Be2YN2Br (P-6m2)

The formula and the starting structure were drawn at random, so another structure may well be more stable.

We optimised the atoms and lattice with plane-wave PBE in Quantum ESPRESSO, keeping the symmetry. For comparison we relaxed it with the machine-learned potential PET-OMat-S.

Computing times, on virtual CPUs of a shared server
Method | k-points | One run
PBE (Quantum ESPRESSO) | 13×13×4 | 90 s on 4 CPUs
r2SCAN (VASP) | 13×13×4 | not given
PET-OMat-S | n/a | under 1 s on 1 CPU
One run is the wall time to compute the 6-atom cell from scratch, at fixed geometry with those k-points, plus any analysis of its bands, orbitals and charges, which differs between methods.

The density of states is a broadened average over interpolated bands, and can be 20% or more from the value at the Fermi level itself. The formation energy's elemental references include the Br2 molecule.

The crystal is hexagonal (P-6m2). Its primitive cell in POSCAR format:
Be2YN2Br
1.0
3.1393 0 0
-1.5697 2.7187 0
0 0 8.8071
Be N Br Y
2 2 1 1
Direct
0 0 0.7486
0 0 0.2514
0.3333 0.6667 0.3213
0.3333 0.6667 0.6787
0 0 0
0.6667 0.3333 0.5

At 0 K, PBE in the program VASP finds a vibration that is very soft or unstable.

Method | Formation energy (eV/atom) | Volume per atom (Å³) | Density of states at E_F (states/eV per atom) | Highest phonon at Γ (cm⁻¹)
PBE | −0.789 | 12.53 | 0.34 | n/a
PET-OMat-S | −0.871 | 12.48 | n/a | 609

It has no band gap in PBE, and the states at the Fermi level are mainly Y d and Br p.